Relaxed structures: R-3m B13C2(0001) on Fm-3m Cu(111)

3 cells of B13C2(0001) on 16 of Cu(111), with [01-10] along [10-1]; the film is strained by +3.3% and +3.3% in the plane and −1.0% along its normal. The learned potential PET-MAD placed the film on the substrate, for up to three pairs of terminations. DFT then relaxed up to 6 Å on each side of the interface, with the rest of the substrate held and the rest of the film rigid, and the same atoms of each slab alone.

The strained slab of R-3m B13C2(0001) alone (117 B and 18 C atoms), relaxed in r2SCAN+rVV10:
135
Lattice="10.0957 0 0 -5.0479 8.7432 0 0 0 24" pbc="T T F"
B 5.652 1.951 6.629
B 0.603 4.864 6.631
B -4.444 7.777 6.635
B 4.332 1.159 6.671
B -0.718 4.074 6.669
B 4.328 6.989 6.665
B 4.25 2.852 6.879
B -0.8 5.766 6.879
B 4.247 8.678 6.879
B 5.781 0.375 7.278
B 0.724 3.284 7.278
B 5.759 6.191 7.278
B 3.406 0.187 7.639
B 6.946 2.225 7.644
B -1.641 3.1 7.639
B 1.899 5.14 7.643
B 3.408 6.014 7.639
B -3.149 8.057 7.644
B 8.539 1.246 7.665
B 3.489 4.16 7.665
B -1.558 7.076 7.664
C 1.188 2.299 8.307
C 6.236 5.212 8.307
C 1.188 8.127 8.307
B 2.015 0.868 8.643
B 7.062 3.781 8.643
B 2.015 6.697 8.642
B 7.094 0.767 8.764
B -0.435 2.248 8.753
B 2.045 3.682 8.763
B 4.613 5.162 8.755
B -3.003 6.597 8.762
B -0.434 8.077 8.753
B 3.724 0.822 9.336
B 6.246 2.284 9.349
B -1.324 3.736 9.336
B 1.197 5.199 9.348
B 3.723 6.651 9.337
B -3.851 8.113 9.347
B 8.814 0.751 9.365
B 3.766 3.665 9.365
B -1.282 6.581 9.365
C 4.59 2.236 9.599
C -0.459 5.15 9.598
C 4.589 8.063 9.599
B 2.343 0.307 10.385
B 7.402 1.36 10.428
B -1.099 2.268 10.423
B 7.391 3.222 10.386
B 2.354 4.274 10.427
B 3.948 5.183 10.423
B 2.342 6.136 10.385
B -2.694 7.188 10.427
B -1.1 8.098 10.422
B 4.572 2.267 11.047
B -0.475 5.181 11.047
B 4.572 8.096 11.047
B 6.785 0.284 11.679
B 1.747 1.343 11.679
B 0.137 2.261 11.684
B 1.737 3.199 11.679
B 6.795 4.258 11.679
B 5.185 5.175 11.684
B -3.31 6.113 11.679
B 1.747 7.172 11.679
B 0.137 8.09 11.684
C 4.571 2.268 12.479
C -0.477 5.182 12.479
C 4.571 8.097 12.479
B 0.343 0.78 12.734
B 5.397 0.848 12.733
B 2.927 2.263 12.734
B 5.391 3.694 12.734
B 0.349 3.762 12.733
B -2.12 5.178 12.734
B 0.343 6.608 12.734
B 5.397 6.677 12.733
B 2.927 8.092 12.734
B 2.065 0.773 13.345
B 7.12 0.844 13.343
B -0.513 2.273 13.342
B 7.113 3.687 13.345
B 2.072 3.758 13.343
B 4.534 5.188 13.342
B 2.065 6.601 13.345
B -2.975 6.673 13.343
B -0.514 8.102 13.342
C 7.939 2.268 13.673
C 2.891 5.182 13.673
C -2.157 8.096 13.673
B 5.736 0.261 14.378
B 0.684 1.364 14.38
B 2.253 2.269 14.379
B 0.688 3.175 14.378
B 5.732 4.279 14.38
B -2.795 5.184 14.379
B 5.736 6.09 14.378
B 0.684 7.193 14.38
B 2.253 8.098 14.379
B 7.935 2.274 15.13
B 2.887 5.188 15.13
B -2.16 8.102 15.13
B 0.041 0.242 15.586
B 5.088 1.372 15.588
B 3.544 2.264 15.587
B 5.089 3.157 15.586
B 0.04 4.286 15.588
B -1.504 5.178 15.587
B 0.041 6.071 15.586
B 5.088 7.201 15.588
B 3.544 8.092 15.587
B 3.719 0.784 16.631
B 8.765 0.829 16.628
B 6.282 2.263 16.63
C 7.94 2.26 16.584
B -1.329 3.699 16.631
B 3.718 3.743 16.628
B 1.234 5.177 16.63
C 2.892 5.175 16.584
B 3.719 6.613 16.631
B -1.33 6.658 16.628
B -3.813 8.091 16.63
C -2.156 8.089 16.584
B 5.502 0.65 17.05
B 0.463 0.962 17.049
B 2.712 2.263 17.048
B 0.454 3.565 17.05
B 5.511 3.876 17.049
B -2.336 5.177 17.048
B 5.502 6.479 17.05
B 0.463 6.791 17.049
B 2.712 8.091 17.048
C 1.209 2.265 17.341
C 6.257 5.179 17.341
C 1.209 8.094 17.341
